Relaxed structures: Fm-3m Cu(111) on P63mc Ru7B3(0001)

9 cells of Cu(111) on 1 of Ru7B3(0001), with [01-1] along [11-20]; the film is strained by −1.6% and −1.6% in the plane and +1.1% along its normal. The learned potential PET-MAD placed the film on the substrate, for up to three pairs of terminations. DFT then relaxed up to 6 Å on each side of the interface, with the rest of the substrate held and the rest of the film rigid, and the same atoms of each slab alone.

The strained slab of Fm-3m Cu(111) alone (Cu54), relaxed in r2SCAN+rVV10:
54
Lattice="7.4536 0 0 -3.7268 6.455 0 0 0 24" pbc="T T F"
Cu -0.048 1.429 6.83
Cu 2.436 1.429 6.83
Cu 4.921 1.429 6.83
Cu -1.291 3.58 6.83
Cu 1.194 3.58 6.83
Cu 3.678 3.58 6.83
Cu -2.533 5.732 6.83
Cu -0.048 5.732 6.83
Cu 2.436 5.732 6.83
Cu 1.192 2.148 8.888
Cu 3.676 2.148 8.888
Cu 6.161 2.148 8.888
Cu -0.05 4.299 8.888
Cu 2.434 4.299 8.888
Cu 4.919 4.299 8.888
Cu -1.293 6.451 8.888
Cu 1.192 6.451 8.888
Cu 3.676 6.451 8.888
Cu 1.19 0.715 10.956
Cu 3.675 0.715 10.956
Cu 6.159 0.715 10.956
Cu -0.052 2.867 10.956
Cu 2.432 2.867 10.956
Cu 4.917 2.867 10.956
Cu -1.294 5.018 10.956
Cu 1.19 5.018 10.956
Cu 3.675 5.018 10.956
Cu -0.046 1.43 13.024
Cu 2.439 1.43 13.024
Cu 4.923 1.43 13.024
Cu -1.288 3.582 13.024
Cu 1.197 3.582 13.024
Cu 3.681 3.582 13.024
Cu -2.53 5.734 13.024
Cu -0.046 5.734 13.024
Cu 2.439 5.734 13.024
Cu 1.201 2.139 15.076
Cu 3.685 2.139 15.076
Cu 6.17 2.139 15.076
Cu -0.042 4.291 15.076
Cu 2.443 4.291 15.076
Cu 4.928 4.291 15.076
Cu -1.284 6.443 15.076
Cu 1.201 6.443 15.076
Cu 3.685 6.443 15.076
Cu 1.201 0.706 17.128
Cu 3.685 0.706 17.128
Cu 6.17 0.706 17.128
Cu -0.042 2.857 17.128
Cu 2.443 2.857 17.128
Cu 4.928 2.857 17.128
Cu -1.284 5.009 17.128
Cu 1.201 5.009 17.128
Cu 3.685 5.009 17.128

The interface (B15Cu54Ru35), relaxed in r2SCAN+rVV10:
104
Lattice="7.4536 0 0 -3.7268 6.455 0 0 0 35.84" pbc="T T F"
Ru 3.722 2.145 6.641
Ru -1.298 3.55 6.713
Ru 1.302 3.549 6.713
Ru 0.004 5.793 6.713
B 2.018 1.162 7.293
B 5.436 1.162 7.286
B 3.728 4.12 7.29
Ru 0 1.593 7.967
Ru -2.344 5.653 7.967
Ru 2.346 5.654 7.968
Ru 3.727 0.63 8.853
Ru 2.413 2.906 8.854
Ru 5.037 2.905 8.852
Ru -0.006 4.303 8.871
B 0.001 2.413 9.918
B -1.639 5.246 9.924
B 1.634 5.247 9.919
Ru 1.386 0.799 10.339
Ru 6.066 0.799 10.339
Ru 3.726 4.852 10.339
Ru 3.725 2.151 11.168
Ru -1.373 3.508 11.178
Ru 1.368 3.511 11.18
Ru -0.002 5.885 11.182
B 2.126 1.224 12.302
B 5.328 1.225 12.3
B 3.727 3.999 12.303
Ru 0.002 1.602 12.664
Ru -2.331 5.647 12.66
Ru 2.338 5.649 12.664
Ru 3.728 0.497 13.521
Ru 2.295 2.975 13.519
Ru 5.159 2.974 13.52
Ru -0.001 4.302 13.524
B 0.001 2.474 14.687
B -1.581 5.214 14.689
B 1.582 5.214 14.688
Ru 1.404 0.804 14.872
Ru 6.052 0.807 14.873
Ru 3.73 4.833 14.871
Ru 3.73 2.147 15.903
Ru -1.467 3.454 15.929
Ru 1.471 3.452 15.925
Ru -0.001 5.995 15.93
B 2.133 1.224 16.94
B 5.329 1.225 16.944
B 3.729 3.992 16.941
Ru 0.004 1.574 16.983
Ru -2.366 5.666 16.985
Ru 2.363 5.661 16.982
Cu 2.428 2.897 18.347
Cu 3.729 0.646 18.351
Cu 5.029 2.897 18.351
Cu 1.305 0.749 19.038
Cu 6.154 0.746 19.036
Cu 0.001 2.912 19.048
Cu 3.726 4.944 19.037
Cu -1.199 4.991 19.046
Cu 1.201 4.991 19.045
Cu 3.729 2.145 20.526
Cu 2.515 0.009 21.017
Cu 4.943 0.006 21.017
Cu 1.271 2.162 21.02
Cu 6.188 2.162 21.019
Cu 2.484 4.265 21.017
Cu 4.972 4.264 21.016
Cu 3.727 6.449 21.049
Cu 0.001 4.297 21.108
Cu 2.503 1.435 23.043
Cu 4.957 1.435 23.042
Cu 3.73 3.559 23.042
Cu 0.003 1.432 23.09
Cu -1.249 3.573 23.111
Cu 1.254 3.573 23.11
Cu -2.478 5.727 23.088
Cu 0.003 5.74 23.111
Cu 2.482 5.726 23.089
Cu 1.237 0.713 25.156
Cu 3.721 0.713 25.156
Cu 6.206 0.713 25.156
Cu -0.005 2.865 25.156
Cu 2.479 2.865 25.156
Cu 4.964 2.865 25.156
Cu -1.248 5.017 25.156
Cu 1.237 5.017 25.156
Cu 3.721 5.017 25.156
Cu 1.232 2.14 27.207
Cu 3.716 2.14 27.207
Cu 6.201 2.14 27.207
Cu -0.01 4.292 27.207
Cu 2.474 4.292 27.207
Cu 4.959 4.292 27.207
Cu -1.253 6.444 27.207
Cu 1.232 6.444 27.207
Cu 3.716 6.444 27.207
Cu -0.01 1.423 29.259
Cu 2.475 1.423 29.259
Cu 4.959 1.423 29.259
Cu -1.252 3.575 29.259
Cu 1.233 3.575 29.259
Cu 3.717 3.575 29.259
Cu -2.494 5.727 29.259
Cu -0.01 5.727 29.259
Cu 2.475 5.727 29.259
